Relaxed structures from a DFT study of the aqueous cleavage of the Si-H bond of Si-H at a corner of a ten-atom cage cut from silicon and capped with H, as on a (111) face (a cluster model of silicon) by HF2⁻; 3 further explicit waters

They can include metastable forms and fragments. Learned potentials proposed many of the starting structures.

The reactants' complex (2 F, 23 H, 3 O and 10 Si atoms, charge -1, singlet), relaxed in B3LYP-D4 in a continuum of water:
38
pbc="F F F"
Si 0.513 1.713 1.877
Si 2.475 1.428 0.62
Si 3.86 -0.123 1.707
Si 2.745 -2.179 1.901
Si 0.775 -1.87 3.139
Si -0.626 -0.332 2.051
Si -1.146 -1.185 -0.072
Si 0.814 -1.431 -1.338
H 0.478 -1.943 -2.698
Si 1.944 0.617 -1.518
Si 2.214 -2.967 -0.245
F -4.299 -0.191 -2.878
F -5.122 0.367 -0.82
O -3.494 2.144 0.478
O -1.942 0.868 -3.436
O -1.656 2.824 -1.535
H 0.867 2.196 3.241
H -0.352 2.743 1.24
H 3.186 2.735 0.498
H 4.222 0.385 3.06
H 5.121 -0.303 0.935
H 3.626 -3.165 2.594
H 1.115 -1.375 4.502
H 0.069 -3.174 3.292
H -1.875 -0.15 2.845
H -1.789 -2.52 0.088
H -2.105 -0.296 -0.77
H 1.102 1.612 -2.238
H 3.196 0.428 -2.303
H 1.531 -4.287 -0.143
H 3.466 -3.163 -1.029
H -4.72 0.09 -1.825
H -4.08 1.497 0.029
H -2.822 2.375 -0.202
H -2.829 0.462 -3.258
H -2.011 1.246 -4.325
H -0.735 2.802 -1.235
H -1.716 2.121 -2.23

The products' complex (2 F, 23 H, 3 O and 10 Si atoms, charge -1, singlet), relaxed in B3LYP-D4 in a continuum of water:
38
pbc="F F F"
Si -0.803 -2.952 2.915
Si 0.063 -3.752 0.886
Si 2.306 -3.097 0.666
Si 2.463 -0.755 0.73
Si 1.619 -0.001 2.785
Si -0.639 -0.611 2.984
Si -1.887 0.304 1.216
Si -1.003 -0.513 -0.801
H 0.575 3.773 1.254
Si -1.184 -2.852 -0.89
Si 1.237 0.145 -1.062
F -1.896 0.12 -2.059
F -0.664 3.808 -3.297
O 1.295 4.557 -1.786
O -2.678 3.03 -1.84
O -0.404 1.436 -4.334
H -0.038 -3.538 4.05
H -2.227 -3.366 3.053
H -0.04 -5.239 0.841
H 3.106 -3.681 1.778
H 2.855 -3.609 -0.62
H 3.891 -0.346 0.588
H 2.392 -0.635 3.889
H 1.77 1.474 2.902
H -1.191 -0.107 4.274
H -1.82 1.788 1.239
H -3.312 -0.11 1.331
H -0.662 -3.341 -2.195
H -2.615 -3.246 -0.773
H 1.335 1.628 -1.077
H 1.768 -0.386 -2.346
H 0.534 4.257 -2.361
H 1.154 4.11 -0.939
H 0.688 3.064 1
H -2.629 2.064 -1.903
H -1.911 3.347 -2.392
H -0.489 2.351 -3.945
H -0.958 0.883 -3.763

An intermediate (2 F, 23 H, 3 O and 10 Si atoms, charge -1, singlet), relaxed in B3LYP-D4 in a continuum of water:
38
pbc="F F F"
Si 3.29 -1.963 -0.226
Si 1.82 -3.331 -1.436
Si 1.289 -2.116 -3.368
Si 0.032 -0.246 -2.718
Si 1.355 1.111 -1.338
Si 2.086 -0.098 0.534
Si 0.327 -0.918 1.864
Si -1.474 -1.717 0.587
H -2.439 -2.665 1.222
Si -0.159 -3.678 -0.203
Si -1.901 -0.992 -1.606
F -3.503 3.692 1.832
F -2.568 -0.312 1.264
O 0.22 3.086 1.904
O -2.044 2.175 0.739
O -1.423 4.94 3.118
H 4.449 -1.543 -1.065
H 3.845 -2.693 0.952
H 2.535 -4.586 -1.83
H 2.515 -1.692 -4.106
H 0.476 -2.942 -4.308
H -0.366 0.538 -3.928
H 2.551 1.566 -2.106
H 0.609 2.334 -0.934
H 2.975 0.774 1.359
H -0.045 0.13 2.858
H 0.906 -2.047 2.654
H 0.259 -4.562 0.939
H -0.972 -4.598 -1.071
H -2.927 0.088 -1.705
H -2.431 -2.138 -2.405
H -2.244 4.607 2.692
H -2.877 2.985 1.335
H 0.805 3.495 1.249
H -1.15 2.396 1.116
H -2.233 1.222 0.962
H -0.247 3.836 2.347
H -1.342 5.861 2.824
